Relaxed surfaces of CaCuSn3 (I4mm)

Miller indices refer to the conventional cell with roughly a = 4.7 Å, c = 10.5 Å. A slab's termination, or an adsorbate's site, needn't be the most stable one. Unless it was free, the lattice is the bulk crystal's, which may come from another functional.

A (112) slab (5 Ca, 5 Cu and 15 Sn atoms), relaxed in r2SCAN+rVV10 with the first 7 atoms held:
25
Lattice="6.3466 0 0 0 6.7834 0 0 0 27.8252" pbc="T T F"
Sn 3.476 3.392 11.715
Cu 5.893 0 13.243
Sn 4.099 1.696 14.115
Ca 0.973 3.392 14.145
Sn 4.099 5.088 14.115
Sn 1.663 0 14.582
Cu 4.081 3.392 16.11
Cu 2.9 0 8.216
Sn 1.238 1.913 8.213
Sn 1.238 4.87 8.213
Sn 5.336 0 8.597
Ca 4.372 3.392 8.679
Cu 1.314 3.392 10.449
Sn 5.924 1.624 11.189
Sn 5.924 5.159 11.189
Ca 2.771 0 11.258
Ca 5.475 0 16.949
Sn 2.263 1.688 16.961
Sn 2.263 5.095 16.961
Sn 6.207 3.392 17.494
Cu 2.617 0 18.935
Ca 3.716 3.392 19.514
Sn 0.7 1.697 19.897
Sn 0.7 5.086 19.897
Sn 4.739 0 20.343

A (101) slab (8 Ca, 8 Cu and 24 Sn atoms), relaxed in r2SCAN+rVV10 with the first 22 atoms held:
40
Lattice="6.3466 0 0 -2.7216 8.8818 0 0 0 32.5355" pbc="T T F"
Ca 4.598 0.714 11.889
Ca 0.064 5.155 11.889
Sn 1.377 2.028 12.961
Sn 3.19 6.469 12.961
Cu 3.172 3.886 13.39
Cu -1.363 8.327 13.39
Sn 5.288 3.022 14.412
Sn 0.754 7.463 14.412
Sn 5.911 0.178 15.15
Sn 1.377 4.619 15.15
Ca 2.785 1.454 16.268
Ca -1.749 5.895 16.268
Sn -0.435 2.768 17.34
Sn 1.377 7.209 17.34
Cu 5.893 0.185 17.769
Cu 1.359 4.626 17.769
Sn 3.476 3.762 18.791
Sn -1.059 8.203 18.791
Sn 4.099 0.917 19.529
Sn -0.435 5.358 19.529
Ca 0.973 2.193 20.647
Ca 2.785 6.634 20.647
Ca 6.264 0.044 8.104
Sn 3.131 1.109 8.539
Sn -1.316 5.532 8.629
Cu 4.892 2.917 9.117
Cu 0.278 7.497 9.241
Sn 0.857 2.454 9.903
Sn 2.483 6.551 9.886
Sn 3.243 3.876 10.8
Sn -1.457 8.342 10.86
Sn -0.444 7.932 21.646
Sn 4.284 3.457 21.775
Cu 4.198 0.809 22.103
Cu -0.181 5.326 22.123
Sn 0.017 0.091 23.226
Sn 1.895 4.353 23.282
Sn 2.444 1.545 24.008
Sn 4.292 6.093 23.964
Ca 1.099 7.308 24.288

A (301) slab (7 Ca, 7 Cu and 21 Sn atoms), relaxed in r2SCAN+rVV10 with the first 13 atoms held:
35
Lattice="4.7966 0 0 -2.3983 16.2708 0 0 0 25.7026" pbc="T T F"
Cu 2.398 8.664 10.828
Sn 2.398 11.14 11.197
Sn 0 12.93 11.463
Ca 2.398 15.638 11.867
Sn 2.398 1.965 12.254
Cu 0 3.004 12.409
Sn 0 5.481 12.778
Sn 2.398 7.271 13.045
Ca 0 9.979 13.448
Sn 2.398 12.577 13.836
Cu 0 13.616 13.99
Sn 0 16.093 14.36
Sn 0 1.611 14.626
Sn 2.401 3.045 7.706
Sn 0.001 6.587 7.951
Cu 0.002 4.096 8.223
Sn 2.398 8.319 8.161
Ca 0 10.613 9.054
Sn 2.398 13.342 9.136
Sn 2.4 0.563 9.302
Cu -0.001 14.348 9.416
Sn 0 2.278 9.928
Ca 2.399 5.182 10.32
Sn 0 7.669 10.709
Ca 2.398 4.239 15.054
Sn 0 6.853 15.356
Cu 2.399 8.086 15.528
Sn 2.398 10.62 16.025
Ca 2.399 15.025 16.259
Sn 0 12.39 16.395
Sn 2.399 1.312 17.043
Cu 0.001 2.42 16.997
Ca 0.001 9.041 17.529
Sn -0.003 4.883 17.662
Sn 2.396 6.645 17.853

A (100) slab (6 Ca, 6 Cu and 18 Sn atoms), relaxed in r2SCAN+rVV10 with the first 10 atoms held:
30
Lattice="4.7966 0 0 0 10.7287 0 0 0 27.0114" pbc="T T F"
Ca 0 0.075 12.307
Sn 2.398 2.701 12.307
Cu 0 3.752 12.307
Sn 0 6.256 12.307
Sn 2.398 8.066 12.307
Sn 2.398 0.892 14.705
Sn 0 2.701 14.705
Ca 2.398 5.44 14.705
Sn 0 8.066 14.705
Cu 2.398 9.117 14.705
Sn 0 6.439 7.335
Sn 2.398 8.212 7.36
Sn 2.398 2.846 7.664
Cu 0 3.957 7.826
Ca 0 10.717 7.966
Ca 2.398 5.511 9.872
Sn 0 8.027 9.881
Cu 2.398 9.106 9.916
Sn 2.398 0.884 9.966
Sn 0 2.676 9.978
Sn 0 6.248 17.045
Sn 2.398 8.041 17.034
Ca 0 0.147 17.14
Sn 2.398 2.662 17.13
Cu 0 3.741 17.096
Ca 2.398 5.353 19.045
Cu 2.398 9.321 19.185
Sn 0 8.21 19.347
Sn 2.398 1.075 19.676
Sn 0 2.848 19.651

A (215) slab (7 Ca, 7 Cu and 21 Sn atoms), relaxed in r2SCAN+rVV10 with the first 15 atoms held:
35
Lattice="9.2894 0 0 -3.0978 8.7577 0 0 0 24.8963" pbc="T T F"
Cu 0.929 1.971 10.544
Sn 7.754 1.086 10.56
Sn 6.09 3.576 10.797
Ca -2.433 6.974 10.978
Sn -0.297 4.151 11.318
Sn 0.941 7.216 12.077
Cu 3.405 8.101 12.061
Sn 2.375 0.948 12.314
Ca 3.141 4.347 12.495
Sn 5.277 1.523 12.835
Sn 6.515 4.588 13.594
Cu -0.31 5.473 13.578
Sn 4.851 7.078 13.831
Ca -0.574 1.719 14.013
Sn -1.536 7.653 14.352
Sn 7.015 0.319 7.645
Sn 5.549 6.541 7.648
Sn 0.708 1.013 8.052
Ca 7.934 3.69 8.238
Cu -1.424 7.453 8.245
Sn 2.108 3.705 8.912
Sn 0.571 6.255 9.11
Cu 4.512 4.648 9.18
Ca 4.104 0.906 9.507
Sn 3.378 6.894 9.769
Sn 2.873 2.054 15.173
Cu 5.447 2.752 15.15
Ca 2.059 7.973 15.252
Sn 1.219 4.558 15.472
Sn 4.102 5.041 16.004
Cu 1.306 0.42 16.392
Ca 7.465 4.895 16.602
Sn 5.295 7.883 16.782
Sn 6.957 1.645 16.896
Sn 0.396 2.507 17.594

A (323) slab (9 Ca, 9 Cu and 27 Sn atoms), relaxed in r2SCAN+rVV10 with the first 17 atoms held:
45
Lattice="9.2894 0 0 4.3323 10.6555 0 0 0 26.2342" pbc="T T F"
Sn 12.899 10.5 11.243
Sn 4.656 1.605 11.251
Ca 1.282 2.68 11.582
Cu 2.784 6.157 11.617
Sn 7.133 3.837 11.874
Sn 4.23 4.309 12.49
Sn 9.609 6.069 12.497
Ca 6.235 7.143 12.829
Cu 7.737 10.621 12.864
Sn 12.086 8.301 13.121
Sn 9.183 8.772 13.737
Sn 5.273 10.532 13.744
Ca 6.856 0.951 14.075
Cu 8.359 4.429 14.111
Sn 3.418 2.109 14.368
Sn 9.805 2.58 14.984
Sn 5.894 4.34 14.991
Sn 7.799 9.533 7.911
Sn 5.957 0.782 8.17
Ca 9.433 0.426 8.282
Sn 3.198 1.776 8.443
Sn 8.06 3.423 8.71
Cu 10.605 3.387 8.66
Sn 10.856 5.844 9.279
Ca 4.912 4.588 9.395
Cu 6.335 7.959 9.479
Sn 3.822 7.864 9.773
Sn 7.969 6.133 9.885
Cu 7.08 1.682 10.442
Ca 9.928 8.9 10.513
Sn 6.566 10.236 10.614
Ca 2.574 5.406 15.192
Cu 4.118 8.797 15.312
Sn 8.123 6.609 15.621
Ca 7.435 9.855 16.219
Sn 10.906 8.594 16.266
Cu 4.924 2.39 16.469
Sn 5.349 6.943 16.505
Sn 9.103 0.278 16.883
Cu 10.008 6.367 17.253
Sn 2.324 2.173 17.42
Ca 8.057 3.648 17.393
Sn 6.277 0.526 17.543
Sn 4.812 4.553 18.098
Sn 1.97 4.727 18.647

A (312) slab (8 Ca, 8 Cu and 24 Sn atoms), relaxed in r2SCAN+rVV10 with the first 17 atoms held:
40
Lattice="6.3466 0 0 -0.9035 13.3231 0 0 0 25.9184" pbc="T T F"
Ca 4.598 0.775 10.888
Sn 5.911 4.08 10.873
Sn 2.286 10.742 10.873
Sn 1.663 7.812 11.11
Cu 1.359 2.466 11.889
Sn 4.099 6.548 12.333
Ca 5.507 9.904 12.348
Sn 0.474 13.209 12.333
Sn 3.476 3.618 12.57
Cu 2.268 11.595 13.348
Sn 5.911 2.353 13.792
Ca 0.973 5.71 13.807
Sn 2.286 9.015 13.792
Sn 4.385 12.747 14.03
Cu 4.081 7.401 14.808
Sn 4.099 4.821 15.252
Sn 0.474 11.482 15.252
Sn -0.404 5.966 7.975
Sn 5.267 3.167 8.091
Sn 2.481 12.149 8.093
Cu 3.514 1.378 8.263
Ca 0.756 9.129 8.414
Sn 4.007 7.97 9.119
Cu 4.233 10.501 9.23
Sn 1.225 1.678 9.333
Sn -0.188 12.092 9.452
Ca 2.64 4.908 9.614
Cu 5.883 6.668 10.541
Ca 2.807 1.614 15.239
Sn -0.143 8.578 15.434
Cu 6.082 3.354 16.177
Ca 3.695 10.777 16.558
Sn 6.27 0.751 16.772
Sn 2.316 7.558 16.893
Sn 1.804 4.507 17.128
Cu 1.101 12.503 17.439
Ca 5.528 6.382 17.622
Sn 0.612 9.892 18.019
Sn 4.289 3.384 18.216
Sn 3.878 0.55 18.385

A (101) slab (4 Ca, 4 Cu and 12 Sn atoms), relaxed in r2SCAN+rVV10 with the first 10 atoms held:
20
Lattice="4.7966 0 0 -2.3983 5.8761 0 0 0 31.4636" pbc="T T F"
Sn 2.398 0.509 11.889
Cu 0 1.468 12.318
Sn 0 3.754 13.34
Sn 2.398 5.406 14.078
Ca 2.398 2.029 15.196
Sn 0 4.427 16.268
Cu 2.398 5.386 16.697
Sn 0 1.796 17.719
Sn 2.398 3.448 18.457
Ca 2.398 0.072 19.575
Sn 2.398 2.636 7.68
Cu 0 3.331 8.421
Sn 0 5.753 8.635
Sn 0 1.259 9.76
Ca 2.398 3.946 10.839
Sn 0 2.304 20.62
Cu 2.398 3.359 21.11
Sn 2.398 5.698 22.291
Sn 2.398 1.418 23.081
Ca 0 3.833 23.313

A (217) slab (9 Ca, 9 Cu and 27 Sn atoms), relaxed in r2SCAN+rVV10 with the first 15 atoms held:
45
Lattice="9.2894 0 0 -1.2383 10.6537 0 0 0 25.8863" pbc="T T F"
Ca 6.239 0.725 11.251
Sn 6.711 8.338 11.292
Sn 0.324 7.596 11.517
Cu 1.55 9.898 11.749
Sn 0.324 0.038 12.141
Sn 5.472 3.875 12.539
Ca 3.762 6.916 12.498
Sn 8.375 3.133 12.764
Cu 0.311 5.435 12.996
Sn 7.136 6.228 13.388
Ca 2.524 2.453 13.745
Sn 2.996 10.066 13.786
Sn 5.898 9.324 14.012
Cu 8.362 0.972 14.243
Sn 5.898 1.765 14.635
Sn 3.382 0.458 7.387
Sn 4.967 10.228 7.834
Ca 1.998 3.5 7.914
Sn 5.103 2.842 8.255
Cu 7.316 1.725 8.607
Sn 0.874 6.619 8.594
Sn 3.919 5.955 8.859
Ca -0.693 9.796 8.965
Cu 5.04 8.184 9.453
Sn 2.603 8.945 9.547
Sn -0.034 2.235 10.034
Ca 7.202 5.077 10.034
Sn 2.908 1.448 10.304
Cu 4.013 3.841 10.496
Sn 1.594 4.705 10.885
Ca 0.11 8.734 14.872
Sn 1.794 5.594 15.088
Sn 4.747 4.937 15.316
Cu 6.062 7.221 15.573
Sn 3.488 7.924 15.942
Ca 8.2 4.414 15.98
Sn 0.437 1.319 16.404
Sn 3.297 0.412 16.533
Cu 4.385 2.713 16.516
Ca 5.879 10.113 17.057
Sn 2.082 3.586 17.384
Sn 7.692 7.432 17.497
Cu 1.797 8.812 17.686
Sn 1.044 6.399 18.004
Sn -0.389 9.865 18.572

A (103) slab (5 Ca, 5 Cu and 15 Sn atoms), relaxed in r2SCAN+rVV10 with the first 8 atoms held:
25
Lattice="4.7966 0 0 -2.3983 8.9745 0 0 0 27.9389" pbc="T T F"
Sn 2.398 0.976 11.828
Sn 2.398 5.023 13.244
Sn 2.398 8.028 13.261
Ca 0 2.613 14.023
Cu 0 8.656 14.104
Sn 0 6.105 14.695
Sn 2.398 1.178 16.111
Sn 2.398 4.182 16.128
Sn 0.005 3.461 7.301
Sn 0.001 6.463 7.637
Ca 2.399 1.136 8.434
Cu 2.399 7.08 8.558
Sn 2.404 4.559 8.873
Sn 0.001 2.901 10.349
Sn 2.399 8.833 10.317
Ca 0.001 6.396 11.155
Cu 2.398 3.495 11.274
Ca 2.399 7.611 16.975
Cu 0 4.984 17.058
Sn 0.001 2.345 17.498
Sn 2.399 0.232 19.038
Ca 2.4 4.013 19.305
Sn 0.004 6.197 19.317
Cu 0.001 0.792 19.552
Sn 2.403 7.39 20.71

A (314) slab (8 Ca, 8 Cu and 24 Sn atoms), relaxed in r2SCAN+rVV10 with the first 15 atoms held:
40
Lattice="6.3466 0 0 -2.7216 14.7285 0 0 0 26.2151" pbc="T T F"
Ca 4.598 1.993 11.471
Sn 0.754 9.187 11.873
Cu 3.172 5.468 11.961
Sn 1.377 3.566 12.104
Sn 3.19 10.93 12.104
Ca 0.064 12.481 12.791
Sn 5.288 4.947 13.193
Cu 1.359 1.228 13.281
Sn 1.377 6.69 13.424
Sn 3.19 14.055 13.424
Ca 4.598 8.241 14.112
Sn 3.476 0.707 14.514
Cu 3.172 11.716 14.601
Sn -0.435 2.45 14.744
Sn 1.377 9.815 14.744
Ca 6.132 0.327 8.082
Sn 2.937 1.352 8.156
Cu 4.672 3.124 8.737
Sn 0.79 3.227 9.116
Sn 3.086 5.033 9.342
Ca 1.579 10.741 9.27
Sn -1.594 11.933 9.267
Cu 0.206 13.766 9.451
Ca -0.131 6.203 10.386
Sn 3.125 7.799 10.513
Cu -1.412 9.701 10.64
Sn 2.425 13.469 10.614
Sn 1.332 0.502 10.826
Ca 2.853 4.046 15.269
Cu 1.642 7.445 15.874
Sn -1.051 11.099 15.949
Sn -0.132 5.476 16.09
Sn 1.383 12.91 16.164
Ca -1.666 14.574 16.431
Sn 3.798 6.866 17.098
Cu -0.041 3.043 17.203
Sn 4.42 1.12 17.363
Sn -0.168 8.655 17.437
Sn 2.194 2.658 18.294
Sn 4.475 4.382 18.597

A (213) slab (6 Ca, 6 Cu and 18 Sn atoms), relaxed in r2SCAN+rVV10 with the first 14 atoms held:
30
Lattice="6.3466 0 0 1.8125 10.5712 0 0 0 25.5686" pbc="T T F"
Sn 1.377 0.852 10.7
Sn 7.101 9.664 10.689
Ca 4.598 2.476 11.189
Cu 3.172 5.985 11.241
Sn 1.377 4.117 11.62
Sn 5.288 5.622 12.529
Sn 1.377 7.381 12.54
Ca 4.598 9.005 13.029
Cu 1.359 1.943 13.081
Sn 5.911 0.075 13.46
Sn 3.476 1.58 14.369
Sn 5.911 3.339 14.38
Ca 2.785 4.963 14.868
Cu 7.706 8.473 14.92
Sn 2.908 1.457 7.921
Ca 6.08 0.433 7.964
Cu 4.656 3.263 8.319
Sn 0.761 3.383 8.721
Sn 3.06 5.208 8.707
Sn 3.089 8.099 9.531
Cu 4.905 9.932 9.493
Ca 6.193 6.518 9.587
Sn 5.984 6.545 15.386
Sn 3.518 8.028 16.314
Sn 5.923 9.871 16.321
Ca 1.017 1.019 16.402
Cu 6.198 4.265 16.755
Sn 4.319 2.367 17.174
Sn 2.067 3.981 17.964
Sn 4.366 5.737 18.065

A (116) slab (7 Ca, 7 Cu and 21 Sn atoms), relaxed in r2SCAN+rVV10 with the first 11 atoms held:
35
Lattice="6.7834 0 0 0 11.5025 0 0 0 26.1815" pbc="T T F"
Sn 3.392 5.918 11.396
Sn 1.696 8.262 12.206
Sn 5.088 8.262 12.206
Ca 3.392 2.537 12.255
Cu 3.392 10.252 12.345
Sn 0 2.918 12.978
Sn 1.696 5.262 13.788
Sn 5.088 5.262 13.788
Ca 0 11.039 13.837
Cu 0 7.252 13.926
Sn 3.392 11.42 14.56
Sn 3.392 0.218 8.044
Ca 0 11.433 8.007
Sn 1.618 2.612 8.835
Sn 5.166 2.612 8.835
Ca 3.392 8.677 9.443
Cu 3.392 4.195 9.644
Sn 0 8.606 9.685
Ca 0 5.174 10.624
Sn 1.737 11.275 10.637
Sn 5.046 11.275 10.637
Cu 0 1.68 10.773
Sn 1.741 2.365 15.406
Sn 5.043 2.365 15.406
Ca 3.392 8.096 15.367
Cu 3.392 4.42 15.583
Sn 0 8.487 16.161
Ca 0 5.285 16.713
Cu 0 1.154 16.834
Sn 1.728 10.784 17.049
Sn 5.055 10.784 17.049
Sn 3.392 5.637 17.776
Cu 3.392 9.421 18.443
Sn 1.555 7.665 18.74
Sn 5.228 7.665 18.74

A (301) slab (14 Ca, 14 Cu and 42 Sn atoms), relaxed in r2SCAN+rVV10 with the first 28 atoms held:
70
Lattice="9.5931 0 0 -2.3983 16.2708 0 0 0 26.0897" pbc="T T F"
Sn 0 7.624 11.06
Sn 4.797 7.624 11.06
Cu 2.398 8.664 11.215
Cu 7.195 8.664 11.215
Sn 2.398 11.14 11.584
Sn 7.195 11.14 11.584
Sn 0 12.93 11.851
Sn 4.797 12.93 11.851
Ca 2.398 15.638 12.254
Ca 7.195 15.638 12.254
Sn 2.398 1.965 12.641
Sn 7.195 1.965 12.641
Cu 0 3.004 12.796
Cu 4.797 3.004 12.796
Sn 0 5.481 13.165
Sn 4.797 5.481 13.165
Sn 2.398 7.271 13.432
Sn 7.195 7.271 13.432
Ca 0 9.979 13.836
Ca 4.797 9.979 13.836
Sn 2.398 12.577 14.223
Sn 7.195 12.577 14.223
Cu 0 13.616 14.378
Cu 4.797 13.616 14.378
Sn 0 16.093 14.747
Sn 4.797 16.093 14.747
Sn 0 1.611 15.013
Sn 4.797 1.611 15.013
Ca -0.004 0.052 8.142
Sn 2.38 2.859 8.058
Sn 7.225 2.856 8.056
Sn 0.007 6.419 8.335
Sn 4.8 6.478 8.331
Cu 4.803 3.959 8.401
Cu 0.006 3.907 8.518
Sn 2.382 8.205 8.559
Sn 7.218 8.206 8.564
Sn 7.191 13.167 9.344
Ca 0.003 10.59 9.445
Ca 4.793 10.577 9.449
Sn 2.399 13.308 9.485
Cu -0.072 14.276 9.71
Cu 4.864 14.28 9.711
Sn 2.553 0.496 9.913
Sn 7.04 0.5 9.919
Sn 4.794 2.337 10.298
Sn 0 2.255 10.384
Ca 2.392 5.11 10.654
Ca 7.205 5.104 10.651
Ca 2.347 4.269 15.417
Ca 7.245 4.27 15.416
Sn 4.798 6.825 15.752
Sn 0.002 7.098 15.802
Cu 2.479 8.135 15.885
Cu 7.117 8.13 15.887
Sn 2.336 10.63 16.419
Sn 7.261 10.626 16.417
Ca 2.408 14.986 16.622
Ca 7.186 14.961 16.607
Sn 0.005 12.389 16.776
Sn 4.794 12.376 16.784
Cu -0.003 2.544 17.325
Sn 2.371 1.335 17.389
Sn 7.217 1.337 17.389
Cu 4.792 2.357 17.388
Ca 4.799 9.095 17.902
Sn 4.794 4.819 17.961
Sn -0.003 5.006 17.96
Sn 2.464 6.683 18.165
Sn 7.124 6.68 18.168

A (105) slab (6 Ca, 6 Cu and 18 Sn atoms), relaxed in r2SCAN+rVV10 with the first 13 atoms held:
30
Lattice="4.7966 0 0 -2.3983 13.1366 0 0 0 26.4651" pbc="T T F"
Cu 2.398 1.534 11.1
Sn 0 12.052 11.12
Sn 2.398 6.935 11.427
Ca 0 4.412 11.661
Sn 2.398 9.863 12.1
Sn 0 7.673 13.079
Cu 0 10.292 13.059
Sn 2.398 2.556 13.386
Ca 0 0.033 13.62
Sn 2.398 5.484 14.058
Sn 0 3.295 15.038
Cu 0 5.913 15.018
Sn 0 11.314 15.345
Sn 0 2.577 7.371
Ca 2.398 0.266 8.103
Sn 0 5.448 8.201
Sn 2.398 3.328 9.163
Cu 2.398 5.87 9.198
Sn 2.398 11.201 9.273
Ca 0 8.575 9.853
Sn 0 1.086 10.164
Ca 2.398 8.732 15.574
Sn 2.398 1.109 16.081
Cu 0 1.438 16.799
Ca 2.398 4.612 17.111
Sn 2.398 12 17.117
Sn 0 6.817 17.406
Sn 0 9.707 17.993
Cu 2.398 9.884 18.649
Sn 2.398 7.327 19.17

A (001) slab (3 Ca, 3 Cu and 9 Sn atoms), relaxed in r2SCAN+rVV10 with the first 5 atoms held:
15
Lattice="4.7966 0 0 0 4.7966 0 0 0 29.4258" pbc="T T F"
Ca 2.398 2.398 12.874
Sn 0 0 13.691
Sn 2.398 0 15.501
Sn 0 2.398 15.501
Cu 2.398 2.398 16.551
Ca 0 0 7.9
Sn 2.398 2.398 8.082
Sn 2.398 0 10.121
Sn 0 2.398 10.121
Cu 0 0 11.177
Ca 0 0 18.19
Sn 2.398 2.398 19.073
Sn 2.398 0 20.934
Sn 0 2.398 20.934
Cu 0 0 21.689
